Relaxed structures from a DFT study of interstitial B at the Σ7 (321)[-111] symmetric tilt grain boundary in bcc W; one B atom per 0.38 nm² of boundary, pulled along its normal at 0 K with the lateral lattice held, 60-site bicrystal 5.5 Å across at its narrowest with boundaries 13 Å apart

They can include metastable forms, forms that only their symmetry keeps from distorting, and reference structures, such as a clean host or a free molecule. Many lattices were held, and may come from another functional. Learned potentials proposed many of the starting structures, and made any amorphous part.

A periodic cell (2 B and 60 W atoms), relaxed in r2SCAN with the lattice held, which leaves a compressive stress of 3.9 GPa along z:
62
Lattice="5.496 0 0 1.832 6.8547 0 0 0 26.0261" pbc="T T T"
W 0.447 1.344 0.602
W 3.202 1.399 0.551
W 5.145 3.85 1.215
W 2.437 3.853 1.311
W 6.968 6.243 2.153
W 4.227 6.264 2.152
W 1.465 1.862 3.038
W 4.214 1.868 3.03
W 3.318 4.307 3.837
W 6.059 4.3 3.816
W 2.387 6.753 4.69
W 5.138 6.754 4.68
W 5.137 2.349 5.53
W 2.389 2.353 5.539
W 1.47 4.788 6.348
W 4.222 4.785 6.35
W 1.474 0.394 7.206
W 4.22 0.394 7.207
W 3.321 2.834 8.077
W 6.059 2.831 8.087
W 2.384 5.272 8.834
W 5.124 5.262 8.837
W 5.146 0.914 9.747
W 2.409 0.893 9.754
W 1.571 3.284 10.639
W 4.265 3.285 10.774
W 5.99 5.728 11.234
W 3.235 5.761 11.22
W 0.588 1.242 12.384
W 3.334 1.158 12.387
B 5.883 3.726 12.514
W 4.119 5.458 13.564
W 6.874 5.512 13.615
W 2.176 3.007 14.228
W 4.885 3.004 14.325
W 0.353 0.614 15.166
W 3.094 0.593 15.165
W 3.108 4.989 16.044
W 5.856 4.995 16.051
W 1.262 2.557 16.829
W 4.003 2.549 16.85
W 2.184 0.102 17.693
W 4.934 0.104 17.704
W 2.184 4.508 18.544
W 4.933 4.504 18.552
W 3.099 2.072 19.364
W 5.851 2.069 19.361
W 3.101 6.463 20.22
W 5.847 6.462 20.219
W 1.263 4.026 21.1
W 4.001 4.023 21.09
W 2.197 1.595 21.85
W 4.937 1.585 21.848
W 2.176 5.943 22.76
W 4.912 5.964 22.767
W 5.75 3.572 23.652
W 3.057 3.572 23.787
W 1.331 1.128 24.247
W 4.086 1.096 24.233
W 6.733 5.614 25.397
W 3.987 5.699 25.4
B 1.438 3.13 25.527

A periodic cell (2 B and 60 W atoms), relaxed in r2SCAN with the lattice held, which leaves a tensile stress of 9.1 GPa along z:
62
Lattice="5.496 0 0 1.832 6.8547 0 0 0 26.8069" pbc="T T T"
W 0.45 1.313 0.631
W 3.206 1.345 0.575
W 5.118 3.832 1.294
W 2.404 3.825 1.366
W 4.198 6.243 2.239
W 6.942 6.224 2.238
W 1.449 1.842 3.137
W 4.197 1.846 3.132
W 3.296 4.287 3.967
W 6.039 4.281 3.952
W 2.37 6.733 4.84
W 5.12 6.735 4.829
W 2.37 2.333 5.706
W 5.12 2.329 5.696
W 1.455 4.773 6.545
W 4.207 4.768 6.546
W 1.457 0.375 7.418
W 4.202 0.376 7.419
W 3.3 2.817 8.3
W 6.043 2.814 8.312
W 2.375 5.261 9.101
W 5.117 5.253 9.104
W 2.389 0.872 10.033
W 5.128 0.895 10.021
W 1.534 3.272 10.921
W 4.242 3.274 11.025
W 3.235 5.744 11.56
W 5.992 5.719 11.581
W 3.314 1.186 12.744
W 0.566 1.271 12.744
B 5.888 3.732 12.886
W 4.117 5.508 13.979
W 6.872 5.539 14.034
W 2.205 3.02 14.697
W 4.92 3.028 14.769
W 0.381 0.628 15.641
W 3.125 0.609 15.643
W 3.126 5.007 16.536
W 5.874 5.011 16.54
W 1.284 2.571 17.355
W 4.027 2.566 17.371
W 2.203 0.117 18.232
W 4.953 0.12 18.244
W 2.203 4.524 19.1
W 4.953 4.52 19.109
W 3.116 2.084 19.95
W 5.868 2.08 19.948
W 3.121 6.477 20.822
W 5.866 6.478 20.821
W 1.28 4.038 21.716
W 4.022 4.036 21.703
W 2.206 1.6 22.507
W 4.948 1.591 22.505
W 2.195 5.957 23.424
W 4.934 5.98 23.436
W 5.789 3.58 24.325
W 3.081 3.578 24.428
W 1.331 1.133 24.985
W 4.088 1.108 24.963
W 6.757 5.581 26.147
W 4.009 5.666 26.147
B 1.437 3.119 26.289

A periodic cell (2 B and 60 W atoms), relaxed in r2SCAN with the lattice held, which leaves a tensile stress of 19.6 GPa along z:
62
Lattice="5.496 0 0 1.832 6.8547 0 0 0 27.5877" pbc="T T T"
W 3.194 1.291 0.598
W 0.439 1.28 0.657
W 2.358 3.799 1.424
W 5.08 3.812 1.377
W 4.16 6.225 2.328
W 6.906 6.209 2.325
W 1.424 1.825 3.237
W 4.172 1.828 3.236
W 3.268 4.27 4.099
W 6.013 4.266 4.085
W 2.348 6.717 4.989
W 5.098 6.721 4.977
W 2.35 2.319 5.871
W 5.1 2.315 5.862
W 1.438 4.763 6.738
W 4.191 4.758 6.74
W 1.442 0.364 7.627
W 4.186 0.365 7.628
W 3.283 2.81 8.523
W 6.031 2.806 8.536
W 2.366 5.26 9.363
W 5.111 5.252 9.364
W 2.375 0.861 10.305
W 5.119 0.882 10.288
W 1.504 3.274 11.204
W 4.225 3.276 11.26
W 3.245 5.741 11.899
W 6.003 5.726 11.926
W 3.309 1.238 13.097
W 0.562 1.323 13.094
B 5.899 3.762 13.26
W 4.133 5.572 14.392
W 6.889 5.583 14.451
W 2.248 3.051 15.171
W 4.969 3.063 15.217
W 3.167 0.637 16.122
W 0.421 0.654 16.119
W 3.155 5.035 17.03
W 5.904 5.038 17.03
W 1.315 2.597 17.879
W 4.059 2.593 17.893
W 2.23 0.142 18.77
W 4.98 0.146 18.783
W 2.228 4.547 19.656
W 4.978 4.544 19.665
W 3.137 2.105 20.534
W 5.89 2.1 20.532
W 3.143 6.497 21.422
W 5.886 6.499 21.421
W 1.297 4.057 22.33
W 4.045 4.053 22.316
W 2.217 1.61 23.157
W 4.962 1.603 23.157
W 2.209 5.98 24.081
W 4.953 6.002 24.098
W 5.824 3.589 24.999
W 3.103 3.587 25.053
W 1.326 1.136 25.72
W 4.083 1.122 25.693
W 6.766 5.539 26.888
W 4.019 5.625 26.891
B 1.431 3.1 27.053

A periodic cell (2 B and 60 W atoms), relaxed in r2SCAN with the lattice held, which leaves a tensile stress of 27.9 GPa along z:
62
Lattice="5.496 0 0 1.832 6.8547 0 0 0 28.3684" pbc="T T T"
W 3.171 1.233 0.621
W 0.415 1.241 0.684
W 2.31 3.766 1.485
W 5.039 3.778 1.469
W 4.119 6.201 2.417
W 6.867 6.189 2.412
W 1.395 1.8 3.339
W 4.141 1.804 3.343
W 3.235 4.248 4.232
W 5.981 4.245 4.217
W 2.32 6.698 5.138
W 5.071 6.702 5.125
W 2.326 2.303 6.038
W 5.077 2.3 6.03
W 4.171 4.745 6.935
W 1.419 4.75 6.932
W 1.425 0.353 7.838
W 4.169 0.356 7.84
W 3.267 2.804 8.752
W 6.02 2.799 8.76
W 2.353 5.26 9.624
W 5.103 5.252 9.623
W 2.362 0.853 10.576
W 5.112 0.871 10.553
W 1.476 3.281 11.501
W 4.208 3.283 11.49
W 3.258 5.742 12.239
W 6.013 5.743 12.272
W 3.31 1.297 13.449
W 0.57 1.384 13.438
B 5.876 3.806 13.631
W 4.161 5.631 14.806
W 6.917 5.623 14.869
W 2.292 3.085 15.654
W 5.022 3.098 15.669
W 0.465 0.674 16.596
W 3.213 0.663 16.601
W 3.191 5.059 17.527
W 5.937 5.063 17.524
W 1.351 2.618 18.402
W 4.097 2.615 18.417
W 2.261 0.162 19.309
W 5.012 0.166 19.322
W 2.255 4.564 20.214
W 5.006 4.56 20.223
W 3.161 2.118 21.119
W 5.914 2.113 21.117
W 3.164 6.508 22.025
W 5.908 6.51 22.023
W 1.312 4.064 22.945
W 4.066 4.059 22.936
W 2.23 1.611 23.807
W 4.979 1.603 23.808
W 2.22 5.992 24.737
W 4.97 6.01 24.76
W 3.125 3.581 25.675
W 5.857 3.582 25.685
W 4.075 1.122 26.424
W 1.319 1.12 26.456
W 6.763 5.479 27.622
W 4.022 5.567 27.633
B 1.456 3.058 27.815

A periodic cell (2 B and 60 W atoms), relaxed in r2SCAN with the lattice held, which leaves a tensile stress of 34.1 GPa along z:
62
Lattice="5.496 0 0 1.832 6.8547 0 0 0 29.1492" pbc="T T T"
W 3.141 1.194 0.644
W 0.381 1.215 0.712
W 2.27 3.737 1.536
W 5.001 3.748 1.568
W 4.079 6.187 2.498
W 6.83 6.183 2.489
W 1.368 1.787 3.44
W 4.11 1.793 3.446
W 5.953 4.235 4.342
W 3.203 4.239 4.362
W 2.298 6.692 5.282
W 5.05 6.695 5.27
W 2.311 2.303 6.205
W 5.061 2.301 6.2
W 1.408 4.755 7.129
W 4.161 4.75 7.128
W 1.42 0.361 8.054
W 4.164 0.364 8.055
W 3.264 2.817 8.991
W 6.021 2.812 8.99
W 2.353 5.278 9.886
W 5.106 5.27 9.888
W 5.123 0.881 10.824
W 2.366 0.868 10.85
W 4.205 3.307 11.742
W 1.465 3.307 11.814
W 3.279 5.764 12.588
W 6.034 5.781 12.62
W 3.328 1.362 13.783
W 0.598 1.454 13.764
B 5.782 3.858 13.979
W 4.2 5.669 15.219
W 6.961 5.648 15.287
W 2.341 3.115 16.143
W 5.073 3.126 16.111
W 0.512 0.68 17.064
W 3.263 0.676 17.073
W 3.233 5.07 18.021
W 5.974 5.076 18.015
W 1.389 2.627 18.917
W 4.14 2.624 18.936
W 2.292 0.168 19.845
W 5.044 0.171 19.857
W 2.281 4.563 20.775
W 5.031 4.56 20.779
W 3.181 2.113 21.703
W 5.933 2.109 21.704
W 3.177 6.499 22.629
W 5.921 6.503 22.628
W 4.077 4.046 23.566
W 1.321 4.052 23.563
W 2.235 1.593 24.462
W 4.988 1.585 24.46
W 2.218 5.982 25.398
W 4.975 5.996 25.424
W 3.137 3.556 26.316
W 5.877 3.557 26.388
W 1.308 1.082 27.194
W 4.062 1.1 27.163
W 6.743 5.409 28.338
W 4.015 5.501 28.357
B 1.565 3.004 28.551

A periodic cell (2 B and 60 W atoms), relaxed in r2SCAN with the lattice held, which leaves a tensile stress of 37.6 GPa along z:
62
Lattice="5.496 0 0 1.832 6.8547 0 0 0 29.93" pbc="T T T"
W 3.148 1.294 0.745
W 0.376 1.339 0.779
W 2.283 3.827 1.552
W 5.002 3.858 1.689
W 4.045 6.307 2.633
W 6.81 6.319 2.605
W 1.353 1.912 3.571
W 4.087 1.913 3.569
W 3.182 4.362 4.511
W 5.938 4.358 4.487
W 2.288 6.822 5.442
W 5.04 6.822 5.436
W 2.308 2.436 6.387
W 5.058 2.436 6.39
W 1.408 4.894 7.337
W 4.161 4.892 7.328
W 1.426 0.5 8.277
W 4.171 0.503 8.272
W 3.271 2.962 9.225
W 6.026 2.958 9.216
W 2.368 5.426 10.14
W 5.121 5.431 10.15
W 2.384 1.008 11.101
W 5.145 1.018 11.092
W 4.211 3.457 11.991
W 1.467 3.468 12.079
W 3.29 5.922 12.997
W 6.043 5.945 12.983
W 3.374 1.655 13.949
W 0.646 1.643 13.963
B 5.395 3.93 14.19
W 6.964 5.524 15.743
W 4.192 5.568 15.709
W 5.056 3.036 16.519
W 2.337 3.006 16.658
W 0.529 0.543 17.57
W 3.294 0.555 17.597
W 3.251 4.949 18.534
W 5.986 4.951 18.537
W 1.401 2.505 19.452
W 4.157 2.501 19.476
W 2.298 0.04 20.401
W 5.051 0.04 20.407
W 2.281 4.426 21.355
W 5.03 4.425 21.352
W 3.177 1.97 22.294
W 5.93 1.968 22.302
W 3.167 6.359 23.237
W 5.912 6.361 23.242
W 1.313 3.904 24.181
W 4.067 3.899 24.19
W 2.217 1.43 25.115
W 4.97 1.435 25.105
W 2.194 5.842 26.058
W 4.955 5.852 26.066
W 3.128 3.403 26.955
W 5.872 3.392 27.044
W 1.295 0.914 27.949
W 4.048 0.938 27.964
W 3.963 5.202 28.917
W 6.694 5.215 28.929
B 1.953 2.93 29.152

A periodic cell (2 B and 60 W atoms), relaxed in r2SCAN with the lattice held, which leaves a tensile stress of 38.3 GPa along z:
62
Lattice="5.496 0 0 1.832 6.8547 0 0 0 30.1252" pbc="T T T"
W 0.367 1.349 0.794
W 3.14 1.303 0.762
W 2.281 3.829 1.561
W 4.998 3.857 1.724
W 6.8 6.333 2.635
W 4.035 6.32 2.666
W 1.348 1.924 3.605
W 4.081 1.928 3.6
W 3.174 4.376 4.549
W 5.931 4.372 4.526
W 2.281 6.838 5.483
W 5.034 6.837 5.479
W 2.304 2.454 6.432
W 5.052 2.454 6.436
W 1.404 4.913 7.388
W 4.157 4.911 7.378
W 1.422 0.52 8.331
W 4.168 0.522 8.327
W 3.268 2.983 9.284
W 6.023 2.979 9.274
W 2.367 5.448 10.203
W 5.119 5.454 10.214
W 2.383 1.03 11.167
W 5.144 1.039 11.158
W 1.464 3.493 12.145
W 4.209 3.482 12.056
W 3.287 5.944 13.085
W 6.041 5.967 13.066
W 0.641 1.668 14.019
W 3.374 1.688 13.999
B 5.362 3.943 14.264
W 4.19 5.558 15.825
W 6.962 5.511 15.857
W 5.049 3.031 16.625
W 2.332 3.003 16.786
W 0.529 0.528 17.698
W 3.294 0.54 17.728
W 3.249 4.933 18.663
W 5.982 4.936 18.667
W 1.399 2.488 19.589
W 4.156 2.485 19.612
W 2.296 0.023 20.541
W 5.048 0.022 20.546
W 2.277 4.407 21.498
W 5.025 4.407 21.495
W 3.172 1.95 22.44
W 5.926 1.948 22.45
W 3.162 6.339 23.389
W 5.907 6.342 23.393
W 1.307 3.883 24.336
W 4.061 3.879 24.345
W 2.209 1.408 25.275
W 4.962 1.413 25.264
W 2.185 5.824 26.22
W 4.946 5.832 26.228
W 3.12 3.38 27.117
W 5.865 3.369 27.205
W 1.288 0.894 28.127
W 4.041 0.919 28.148
W 3.954 5.174 29.059
W 6.689 5.194 29.079
B 1.977 2.918 29.324

A periodic cell (2 B and 60 W atoms), relaxed in PBEsol with the lattice held, which leaves a compressive stress of 4.0 GPa along z:
62
Lattice="5.4669 0 0 1.8223 6.8184 0 0 0 25.8883" pbc="T T T"
W 3.188 1.391 0.545
W 0.447 1.325 0.596
W 5.119 3.828 1.191
W 2.423 3.838 1.304
W 4.194 6.228 2.14
W 6.917 6.207 2.141
W 1.453 1.85 3.017
W 4.189 1.858 3.008
W 3.295 4.284 3.813
W 6.02 4.275 3.79
W 2.368 6.715 4.662
W 5.104 6.717 4.653
W 2.371 2.338 5.505
W 5.105 2.334 5.497
W 1.456 4.76 6.31
W 4.193 4.757 6.312
W 1.461 0.392 7.165
W 4.193 0.391 7.165
W 3.3 2.816 8.032
W 6.024 2.814 8.04
W 2.362 5.242 8.783
W 5.088 5.231 8.785
W 2.392 0.885 9.7
W 5.115 0.906 9.691
W 1.561 3.262 10.575
W 4.241 3.263 10.718
W 3.207 5.721 11.156
W 5.948 5.693 11.169
W 3.302 1.149 12.318
W 0.567 1.232 12.313
B 5.859 3.704 12.446
W 4.096 5.428 13.489
W 6.837 5.494 13.541
W 2.166 2.991 14.135
W 4.861 2.981 14.248
W 0.367 0.612 15.086
W 3.09 0.591 15.084
W 3.095 4.961 15.952
W 5.831 4.969 15.961
W 1.264 2.544 16.734
W 3.989 2.535 16.757
W 2.181 0.102 17.597
W 4.916 0.104 17.607
W 2.179 4.485 18.442
W 4.913 4.481 18.449
W 3.091 2.062 19.256
W 5.829 2.059 19.255
W 3.091 6.428 20.109
W 5.823 6.427 20.11
W 1.26 4.005 20.984
W 3.984 4.003 20.977
W 2.196 1.587 21.729
W 4.922 1.577 21.727
W 2.169 5.912 22.636
W 4.892 5.934 22.644
W 5.723 3.557 23.519
W 3.043 3.555 23.662
W 1.336 1.125 24.113
W 4.077 1.098 24.1
W 6.717 5.587 25.257
W 3.982 5.67 25.262
B 1.426 3.114 25.39

A periodic cell (2 B and 60 W atoms), relaxed in PBEsol with the lattice held, which leaves a tensile stress of 9.1 GPa along z:
62
Lattice="5.4669 0 0 1.8223 6.8184 0 0 0 26.665" pbc="T T T"
W 0.448 1.306 0.625
W 3.189 1.346 0.57
W 5.089 3.818 1.274
W 2.387 3.816 1.359
W 4.163 6.214 2.225
W 6.89 6.195 2.225
W 1.434 1.837 3.116
W 4.169 1.841 3.11
W 3.27 4.27 3.943
W 5.997 4.264 3.926
W 2.349 6.701 4.811
W 5.084 6.704 4.801
W 2.351 2.325 5.672
W 5.085 2.321 5.663
W 4.177 4.748 6.508
W 1.439 4.752 6.508
W 1.442 0.38 7.377
W 4.173 0.379 7.377
W 3.278 2.806 8.256
W 6.006 2.803 8.266
W 2.352 5.238 9.052
W 5.079 5.229 9.052
W 2.369 0.872 9.98
W 5.094 0.894 9.967
W 1.521 3.257 10.858
W 4.216 3.259 10.969
W 3.202 5.711 11.496
W 5.944 5.692 11.516
W 3.277 1.181 12.677
W 0.539 1.262 12.675
B 5.856 3.71 12.814
W 4.083 5.481 13.903
W 6.824 5.521 13.957
W 2.183 3.008 14.606
W 4.886 3.01 14.691
W 0.382 0.631 15.557
W 3.109 0.612 15.557
W 3.103 4.985 16.442
W 5.838 4.989 16.449
W 1.275 2.563 17.258
W 4.003 2.557 17.276
W 2.189 0.122 18.133
W 4.924 0.125 18.144
W 2.187 4.505 18.995
W 4.921 4.501 19.004
W 3.095 2.079 19.841
W 5.834 2.074 19.84
W 3.1 6.447 20.71
W 5.83 6.447 20.71
W 1.266 4.023 21.599
W 3.995 4.02 21.588
W 2.194 1.597 22.385
W 4.921 1.588 22.384
W 2.179 5.932 23.299
W 4.903 5.954 23.312
W 5.752 3.569 24.191
W 3.057 3.567 24.301
W 1.328 1.134 24.849
W 4.071 1.115 24.829
W 3.995 5.645 26.01
W 6.733 5.563 26.007
B 1.417 3.115 26.147

A periodic cell (2 B and 60 W atoms), relaxed in PBEsol with the lattice held, which leaves a tensile stress of 19.7 GPa along z:
62
Lattice="5.4669 0 0 1.8223 6.8184 0 0 0 27.4416" pbc="T T T"
W 0.437 1.271 0.649
W 3.178 1.29 0.592
W 2.344 3.786 1.415
W 5.054 3.793 1.357
W 4.128 6.191 2.31
W 6.857 6.175 2.308
W 1.41 1.815 3.214
W 4.145 1.818 3.211
W 3.242 4.248 4.073
W 5.972 4.244 4.057
W 5.061 6.685 4.947
W 2.326 6.681 4.958
W 2.33 2.307 5.836
W 5.065 2.303 5.827
W 1.421 4.738 6.7
W 4.16 4.733 6.701
W 1.425 0.364 7.586
W 4.155 0.364 7.586
W 3.258 2.794 8.478
W 5.992 2.791 8.49
W 2.341 5.231 9.314
W 5.07 5.224 9.313
W 5.08 0.877 10.233
W 2.352 0.856 10.252
W 1.486 3.254 11.143
W 4.193 3.255 11.204
W 3.207 5.703 11.833
W 5.948 5.693 11.859
W 3.267 1.223 13.03
W 0.529 1.302 13.027
B 5.859 3.73 13.184
W 4.094 5.532 14.313
W 6.834 5.55 14.37
W 2.218 3.028 15.078
W 4.928 3.035 15.136
W 0.415 0.646 16.029
W 3.144 0.63 16.03
W 3.127 5.003 16.932
W 5.862 5.006 16.935
W 1.3 2.578 17.778
W 4.03 2.573 17.794
W 2.211 0.136 18.667
W 4.946 0.141 18.679
W 2.207 4.518 19.548
W 4.942 4.514 19.557
W 3.113 2.089 20.422
W 5.851 2.084 20.421
W 3.117 6.457 21.307
W 5.847 6.458 21.307
W 1.28 4.031 22.211
W 4.014 4.027 22.199
W 2.202 1.597 23.033
W 4.931 1.59 23.034
W 2.192 5.944 23.954
W 4.92 5.965 23.973
W 3.079 3.566 24.925
W 5.786 3.568 24.863
W 1.323 1.128 25.58
W 4.065 1.118 25.554
W 6.743 5.519 26.748
W 4.005 5.598 26.752
B 1.414 3.09 26.905

A periodic cell (2 B and 60 W atoms), relaxed in PBEsol with the lattice held, which leaves a tensile stress of 28.1 GPa along z:
62
Lattice="5.4669 0 0 1.8223 6.8184 0 0 0 28.2183" pbc="T T T"
W 3.151 1.231 0.611
W 0.41 1.23 0.672
W 5.01 3.757 1.447
W 2.293 3.749 1.473
W 4.085 6.163 2.393
W 6.816 6.152 2.392
W 1.378 1.787 3.314
W 4.11 1.791 3.314
W 3.206 4.221 4.202
W 5.938 4.218 4.185
W 2.296 6.657 5.102
W 5.031 6.661 5.091
W 2.303 2.286 5.999
W 5.038 2.283 5.993
W 1.398 4.721 6.891
W 4.136 4.715 6.892
W 1.405 0.348 7.794
W 4.135 0.349 7.795
W 3.238 2.783 8.705
W 5.977 2.779 8.712
W 2.326 5.225 9.572
W 5.059 5.219 9.569
W 2.335 0.844 10.519
W 5.069 0.861 10.495
W 1.453 3.255 11.437
W 4.171 3.256 11.434
W 3.216 5.7 12.169
W 5.956 5.704 12.2
W 3.267 1.272 13.38
W 0.532 1.353 13.372
B 5.832 3.766 13.551
W 4.124 5.578 14.72
W 6.864 5.579 14.781
W 2.265 3.052 15.557
W 4.982 3.06 15.583
W 3.19 0.646 16.503
W 0.459 0.657 16.501
W 3.164 5.018 17.423
W 5.897 5.022 17.424
W 1.336 2.591 18.294
W 4.069 2.587 18.312
W 2.243 0.147 19.2
W 4.979 0.152 19.212
W 2.236 4.526 20.103
W 4.972 4.523 20.109
W 3.138 2.093 21.001
W 5.876 2.088 21
W 3.14 6.46 21.904
W 5.869 6.461 21.903
W 1.298 4.03 22.822
W 4.036 4.025 22.814
W 2.215 1.59 23.678
W 4.948 1.583 23.681
W 2.206 5.947 24.604
W 4.939 5.965 24.628
W 3.104 3.553 25.544
W 5.821 3.554 25.546
W 1.318 1.105 26.309
W 4.059 1.109 26.278
W 4.008 5.537 27.489
W 6.743 5.456 27.481
B 1.44 3.042 27.661

A periodic cell (2 B and 60 W atoms), relaxed in PBEsol with the lattice held, which leaves a tensile stress of 34.5 GPa along z:
62
Lattice="5.4669 0 0 1.8223 6.8184 0 0 0 28.9949" pbc="T T T"
W 3.122 1.186 0.631
W 0.379 1.199 0.697
W 2.249 3.715 1.525
W 4.969 3.724 1.546
W 4.044 6.143 2.474
W 6.778 6.139 2.47
W 1.347 1.766 3.415
W 4.076 1.772 3.416
W 3.17 4.204 4.33
W 5.907 4.201 4.309
W 2.267 6.642 5.245
W 5.004 6.646 5.235
W 2.28 2.276 6.165
W 5.015 2.274 6.162
W 1.38 4.716 7.085
W 4.118 4.711 7.084
W 1.392 0.345 8.007
W 4.121 0.348 8.008
W 3.226 2.787 8.941
W 5.967 2.782 8.94
W 2.317 5.233 9.832
W 5.053 5.226 9.831
W 2.327 0.849 10.79
W 5.067 0.862 10.762
W 1.43 3.272 11.746
W 4.156 3.27 11.685
W 3.227 5.714 12.511
W 5.966 5.734 12.543
W 3.274 1.327 13.717
W 0.545 1.414 13.708
B 5.75 3.818 13.902
W 4.158 5.622 15.128
W 6.901 5.608 15.195
W 2.31 3.083 16.044
W 5.031 3.092 16.022
W 0.502 0.668 16.968
W 3.235 0.664 16.972
W 3.204 5.035 17.914
W 5.933 5.04 17.913
W 1.374 2.606 18.807
W 4.11 2.602 18.827
W 2.276 0.16 19.733
W 5.013 0.164 19.743
W 2.265 4.532 20.66
W 5 4.531 20.663
W 3.162 2.095 21.582
W 5.9 2.091 21.583
W 3.159 6.459 22.505
W 5.889 6.462 22.505
W 1.313 4.025 23.437
W 4.055 4.02 23.439
W 2.227 1.581 24.328
W 4.964 1.574 24.33
W 2.213 5.944 25.26
W 4.954 5.958 25.288
W 3.125 3.537 26.182
W 5.851 3.535 26.243
W 1.314 1.073 27.041
W 4.054 1.093 27.008
W 6.736 5.393 28.206
W 4.007 5.48 28.215
B 1.536 2.988 28.397

A periodic cell (2 B and 60 W atoms), relaxed in PBEsol with the lattice held, which leaves a tensile stress of 38.6 GPa along z:
62
Lattice="5.4669 0 0 1.8223 6.8184 0 0 0 29.7716" pbc="T T T"
W 3.118 1.228 0.7
W 0.368 1.258 0.747
W 2.245 3.743 1.554
W 4.96 3.761 1.687
W 4.013 6.198 2.586
W 6.757 6.207 2.566
W 1.331 1.821 3.534
W 4.051 1.824 3.531
W 5.886 4.256 4.444
W 3.144 4.261 4.471
W 2.25 6.704 5.396
W 4.989 6.704 5.39
W 2.27 2.343 6.339
W 5.005 2.343 6.343
W 1.373 4.787 7.289
W 4.111 4.786 7.279
W 1.388 0.417 8.224
W 4.119 0.421 8.221
W 3.222 2.866 9.175
W 5.963 2.863 9.165
W 2.32 5.316 10.087
W 5.057 5.317 10.092
W 2.33 0.928 11.046
W 5.076 0.937 11.029
W 4.149 3.358 11.938
W 1.417 3.368 12.03
W 3.234 5.807 12.897
W 5.971 5.84 12.897
W 0.573 1.548 13.937
W 3.298 1.519 13.915
B 5.414 3.876 14.147
W 6.913 5.544 15.633
W 4.163 5.573 15.586
W 5.036 3.059 16.44
W 2.321 3.04 16.573
W 0.525 0.594 17.452
W 3.268 0.603 17.472
W 3.231 4.978 18.417
W 5.951 4.981 18.421
W 1.395 2.546 19.33
W 4.137 2.541 19.357
W 2.293 0.097 20.277
W 5.031 0.098 20.282
W 2.277 4.46 21.23
W 5.011 4.459 21.225
W 3.17 2.016 22.165
W 5.909 2.015 22.176
W 3.162 6.381 23.108
W 5.893 6.385 23.111
W 1.318 3.939 24.052
W 4.059 3.936 24.061
W 2.224 1.485 24.979
W 4.961 1.486 24.974
W 2.205 5.865 25.916
W 4.951 5.873 25.933
W 3.132 3.444 26.825
W 5.865 3.433 26.917
W 1.309 0.961 27.783
W 4.047 0.995 27.783
W 3.983 5.283 28.802
W 6.709 5.253 28.824
B 1.867 2.924 29.034

A periodic cell (2 B and 60 W atoms), relaxed in PBEsol with the lattice held, which leaves a tensile stress of 39.2 GPa along z:
62
Lattice="5.4669 0 0 1.8223 6.8184 0 0 0 29.9658" pbc="T T T"
W 3.11 1.249 0.723
W 0.36 1.28 0.767
W 2.243 3.755 1.562
W 4.958 3.771 1.733
W 4.001 6.22 2.627
W 6.747 6.231 2.599
W 1.324 1.841 3.571
W 4.041 1.845 3.565
W 3.134 4.281 4.512
W 5.877 4.277 4.485
W 2.241 6.726 5.438
W 4.98 6.725 5.434
W 2.264 2.365 6.385
W 4.997 2.365 6.39
W 1.366 4.81 7.341
W 4.105 4.809 7.328
W 1.382 0.44 8.277
W 4.113 0.444 8.275
W 3.216 2.89 9.231
W 5.957 2.887 9.22
W 2.317 5.34 10.147
W 5.053 5.345 10.153
W 2.326 0.951 11.108
W 5.074 0.959 11.091
W 4.143 3.386 11.997
W 1.408 3.397 12.09
W 3.227 5.832 12.988
W 5.965 5.864 12.979
W 3.295 1.563 13.933
W 0.565 1.578 13.979
B 5.352 3.884 14.213
W 6.912 5.523 15.75
W 4.162 5.554 15.706
W 5.03 3.047 16.544
W 2.314 3.032 16.715
W 0.526 0.572 17.581
W 3.271 0.583 17.609
W 3.231 4.958 18.547
W 5.949 4.962 18.554
W 1.395 2.526 19.467
W 4.138 2.522 19.494
W 2.292 0.078 20.417
W 5.031 0.077 20.421
W 2.275 4.438 21.373
W 5.009 4.438 21.368
W 3.168 1.994 22.311
W 5.907 1.993 22.323
W 3.159 6.359 23.257
W 5.89 6.363 23.26
W 1.315 3.916 24.203
W 4.056 3.913 24.214
W 2.219 1.459 25.136
W 4.955 1.463 25.13
W 2.198 5.845 26.074
W 4.946 5.852 26.091
W 3.129 3.417 26.98
W 5.863 3.406 27.072
W 1.308 0.939 27.962
W 4.045 0.972 27.972
W 3.977 5.24 28.916
W 6.707 5.226 28.959
B 1.924 2.922 29.197

A periodic cell (2 B and 60 W atoms), relaxed in RPBE with the lattice held, which leaves a compressive stress of 3.6 GPa along z:
62
Lattice="5.5404 0 0 1.8468 6.9101 0 0 0 26.2366" pbc="T T T"
W 0.447 1.345 0.605
W 3.226 1.406 0.554
W 5.182 3.878 1.214
W 2.451 3.884 1.32
W 4.247 6.311 2.17
W 7.009 6.289 2.171
W 1.468 1.873 3.06
W 4.24 1.88 3.052
W 6.097 4.33 3.843
W 3.335 4.338 3.866
W 2.396 6.803 4.727
W 5.168 6.805 4.717
W 2.399 2.368 5.582
W 5.169 2.364 5.573
W 1.471 4.823 6.396
W 4.245 4.819 6.399
W 1.476 0.395 7.263
W 4.244 0.394 7.263
W 3.34 2.853 8.141
W 6.101 2.851 8.15
W 2.39 5.311 8.902
W 5.153 5.301 8.905
W 2.421 0.896 9.831
W 5.179 0.917 9.823
W 1.578 3.307 10.721
W 4.292 3.308 10.861
W 3.249 5.801 11.308
W 6.027 5.768 11.323
W 0.573 1.249 12.478
W 3.345 1.162 12.483
B 5.935 3.752 12.613
W 4.154 5.497 13.672
W 6.933 5.558 13.723
W 2.198 3.026 14.333
W 4.929 3.019 14.438
W 0.371 0.614 15.289
W 3.133 0.592 15.289
W 3.14 5.023 16.17
W 5.912 5.03 16.178
W 1.283 2.574 16.962
W 4.045 2.565 16.985
W 2.212 0.098 17.835
W 4.984 0.1 17.845
W 2.211 4.54 18.692
W 4.981 4.535 18.701
W 3.135 2.084 19.517
W 5.91 2.081 19.515
W 3.136 6.51 20.382
W 5.904 6.509 20.381
W 1.28 4.053 21.269
W 4.04 4.05 21.26
W 2.227 1.603 22.023
W 4.99 1.593 22.021
W 2.201 5.986 22.942
W 4.96 6.008 22.95
W 5.802 3.597 23.839
W 3.088 3.596 23.98
W 1.353 1.135 24.441
W 4.131 1.102 24.427
W 4.035 5.742 25.602
W 6.807 5.655 25.596
B 1.446 3.151 25.732
